Relaxed structures: Fm-3m YP(100) on Fm-3m MgO(100)

1 cell of YP(100) on 2 of MgO(100), with [01-1] along [001]; the film is strained by +4.4% and +4.4% in the plane and −1.1% along its normal. The learned potential PET-MAD placed the film on the substrate, for up to three pairs of terminations. DFT then relaxed up to 6 Å on each side of the interface, with the rest of the substrate held and the rest of the film rigid, and the same atoms of each slab alone.

The interface (18 Mg, 18 O, 5 P and 5 Y atoms), relaxed in r2SCAN+rVV10:
46
Lattice="2.9591 2.9591 0 -2.9591 2.9591 0 0 0 44.8" pbc="T T F"
O 1.477 1.479 6.972
Mg -0.003 2.959 6.988
Mg 2.956 2.959 6.988
O 1.477 4.438 6.972
Mg 1.477 1.479 9.076
O -0.003 2.958 9.095
O 2.956 2.959 9.095
Mg 1.477 4.439 9.076
O 1.478 1.479 11.188
Mg -0.002 2.959 11.171
Mg 2.957 2.959 11.171
O 1.478 4.438 11.188
O 0 0 13.271
Mg -1.48 1.48 13.271
Mg 1.48 1.48 13.271
O 0 2.959 13.271
Mg 0 0 15.363
O -1.48 1.48 15.363
O 1.48 1.48 15.363
Mg 0 2.959 15.363
O 0 0 17.455
Mg -1.48 1.48 17.455
Mg 1.48 1.48 17.455
O 0 2.959 17.455
O -1.479 1.48 19.548
Mg 0 0 19.556
O 1.48 1.479 19.557
Mg 0 2.959 19.556
Mg -1.479 4.438 21.64
O 0 0 21.664
Mg -1.479 1.479 21.652
O 0 2.959 21.664
O -1.479 1.479 23.621
Mg 0 0 23.82
Mg 0.001 2.958 23.821
O -1.479 4.438 24.09
P -1.476 1.477 26.6
Y -1.476 4.436 26.654
Y -1.475 1.476 29.434
P -1.475 4.436 29.432
P -1.475 1.476 32.237
Y -1.475 4.435 32.237
P -1.476 4.437 35.029
Y -1.47 1.478 35.062
Y -1.472 4.437 37.746
P -1.47 1.478 37.868

The strained slab of Fm-3m YP(100) alone (5 P and 5 Y atoms), relaxed in r2SCAN+rVV10:
10
Lattice="2.9591 2.9591 0 -2.9591 2.9591 0 0 0 25.6" pbc="T T F"
P -1.468 1.474 7.169
Y -1.469 4.433 7.293
Y -1.469 1.473 9.985
P -1.469 4.433 10.006
P -1.47 1.473 12.8
Y -1.47 4.432 12.8
Y -1.465 1.475 15.626
P -1.471 4.434 15.593
Y -1.466 4.434 18.309
P -1.465 1.475 18.432
